Relaxed structures: P4/mmm TiAl(110) on Fm-3m RbCl(100)

5 cells of TiAl(110) on 4 of RbCl(100), with [1-1-2] along [011]; the film is strained by +4.4% and +2.1% in the plane and −2.9% along its normal. The learned potential PET-MAD placed the film on the substrate, for up to three pairs of terminations. DFT then relaxed up to 6 Å on each side of the interface, with the rest of the substrate held and the rest of the film rigid, and the same atoms of each slab alone.

The interface (30 Al, 24 Cl, 24 Rb and 30 Ti atoms), relaxed in r2SCAN+rVV10:
108
Lattice="9.268 0 0 0 9.268 0 0 0 43.2" pbc="T T F"
Cl 4.629 0.005 6.879
Cl 9.263 0.005 6.879
Rb 2.314 2.321 6.881
Rb 6.948 2.321 6.881
Cl 4.629 4.639 6.879
Cl 9.263 4.639 6.879
Rb 2.314 6.955 6.881
Rb 6.948 6.955 6.881
Rb 0.008 0.008 10.139
Rb 4.642 0.008 10.139
Cl 2.32 2.325 10.129
Cl 6.954 2.325 10.129
Rb 0.008 4.642 10.139
Rb 4.642 4.642 10.139
Cl 2.32 6.959 10.129
Cl 6.954 6.959 10.129
Cl 0 0 13.424
Cl 4.634 0 13.424
Rb 2.317 2.317 13.424
Rb 6.951 2.317 13.424
Cl 0 4.634 13.424
Cl 4.634 4.634 13.424
Rb 2.317 6.951 13.424
Rb 6.951 6.951 13.424
Rb 0 0 16.701
Rb 4.634 0 16.701
Cl 2.317 2.317 16.701
Cl 6.951 2.317 16.701
Rb 0 4.634 16.701
Rb 4.634 4.634 16.701
Cl 2.317 6.951 16.701
Cl 6.951 6.951 16.701
Rb 6.972 6.933 19.909
Rb 2.296 6.954 19.91
Cl 4.65 0.026 19.99
Cl 9.255 0.066 20.042
Rb 2.336 2.29 20.032
Rb 6.933 2.33 20.033
Cl 0.014 4.553 20.039
Cl 4.618 4.593 19.986
Cl 2.275 6.936 23.016
Cl 6.994 6.932 23.015
Rb 4.544 4.742 23.291
Rb 4.725 9.131 23.295
Rb 9.244 4.659 23.383
Rb 0.03 9.207 23.386
Cl 2.505 1.996 24.012
Cl 6.766 2.621 24.017
Ti 2.727 1.456 26.622
Ti 6.545 3.193 26.623
Al 5.557 0.433 26.828
Al 0.002 2.326 26.827
Al 3.714 4.216 26.826
Al 7.434 6.002 26.791
Ti 4.636 6.959 26.844
Al 1.838 7.917 26.793
Ti 0.939 5.131 26.871
Ti 8.332 8.789 26.873
Al 0.944 0.486 28.631
Al 4.636 2.326 28.556
Al 8.328 4.166 28.631
Ti 7.407 1.409 28.681
Ti 1.865 3.244 28.681
Ti 5.578 5.088 28.684
Al 2.79 6.051 28.66
Ti 0.002 6.959 28.718
Al 6.482 7.867 28.661
Ti 3.694 8.831 28.685
Al 5.558 0.477 30.572
Ti 2.793 1.407 30.594
Al 0.002 2.326 30.574
Ti 6.479 3.245 30.594
Al 3.714 4.176 30.571
Ti 0.938 5.104 30.594
Al 7.413 6.024 30.586
Ti 4.636 6.96 30.593
Al 1.859 7.896 30.586
Ti 8.335 8.816 30.594
Al 0.927 0.472 32.481
Ti 7.418 1.399 32.482
Al 4.634 2.326 32.481
Ti 1.857 3.253 32.482
Al 8.341 4.179 32.481
Ti 5.564 5.106 32.482
Al 2.781 6.033 32.481
Ti 0.003 6.96 32.482
Al 6.488 7.886 32.481
Ti 3.711 8.814 32.482
Al 5.56 0.473 34.428
Ti 2.781 1.398 34.377
Al 0 2.326 34.428
Ti 6.488 3.251 34.377
Al 3.707 4.18 34.428
Ti 0.927 5.105 34.377
Al 7.414 6.034 34.428
Ti 4.634 6.958 34.377
Al 1.853 7.887 34.428
Ti 8.342 8.812 34.377
Al 0.924 0.474 36.305
Ti 7.413 1.397 36.281
Al 4.631 2.328 36.305
Ti 1.852 3.25 36.281
Al 8.338 4.181 36.305
Ti 5.559 5.104 36.281
Al 2.777 6.035 36.305
Ti 9.266 6.958 36.281
Al 6.484 7.888 36.305
Ti 3.706 8.811 36.281

The strained slab of P4/mmm TiAl(110) alone (30 Al and 30 Ti atoms), relaxed in r2SCAN+rVV10:
60
Lattice="9.268 0 0 0 9.268 0 0 0 23.04" pbc="T T F"
Al 5.562 0.475 6.764
Ti 2.782 1.402 6.787
Al 0.001 2.329 6.765
Ti 6.489 3.255 6.786
Al 3.708 4.183 6.765
Ti 0.928 5.109 6.787
Al 7.415 6.036 6.764
Ti 4.635 6.962 6.787
Al 1.855 7.89 6.765
Ti 8.343 8.816 6.787
Al 0.929 0.474 8.611
Al 4.636 2.328 8.611
Al 8.343 4.181 8.61
Al 2.782 6.035 8.611
Al 6.489 7.889 8.61
Ti 7.416 1.401 8.676
Ti 1.856 3.254 8.676
Ti 5.563 5.108 8.676
Ti 0.002 6.961 8.676
Ti 3.71 8.815 8.676
Al 5.564 0.473 10.563
Ti 2.784 1.4 10.577
Al 0.003 2.327 10.563
Ti 6.49 3.253 10.576
Al 3.71 4.181 10.563
Ti 0.93 5.107 10.576
Al 7.417 6.034 10.563
Ti 4.637 6.961 10.576
Al 1.857 7.888 10.563
Ti 8.344 8.814 10.576
Al 0.929 0.472 12.466
Ti 7.419 1.4 12.467
Al 4.636 2.326 12.466
Ti 1.859 3.253 12.467
Al 8.343 4.18 12.466
Ti 5.566 5.107 12.467
Al 2.782 6.033 12.466
Ti 0.005 6.96 12.467
Al 6.489 7.887 12.466
Ti 3.712 8.814 12.467
Al 5.562 0.473 14.413
Ti 2.782 1.398 14.362
Al 0.001 2.327 14.413
Ti 6.49 3.252 14.362
Al 3.708 4.18 14.413
Ti 0.929 5.105 14.362
Al 7.416 6.034 14.413
Ti 4.636 6.959 14.362
Al 1.855 7.888 14.413
Ti 8.343 8.812 14.362
Al 0.925 0.474 16.291
Ti 7.414 1.397 16.266
Al 4.632 2.328 16.291
Ti 1.854 3.251 16.266
Al 8.339 4.181 16.291
Ti 5.561 5.104 16.266
Al 2.779 6.035 16.291
Ti 0 6.958 16.266
Al 6.486 7.889 16.291
Ti 3.707 8.812 16.266
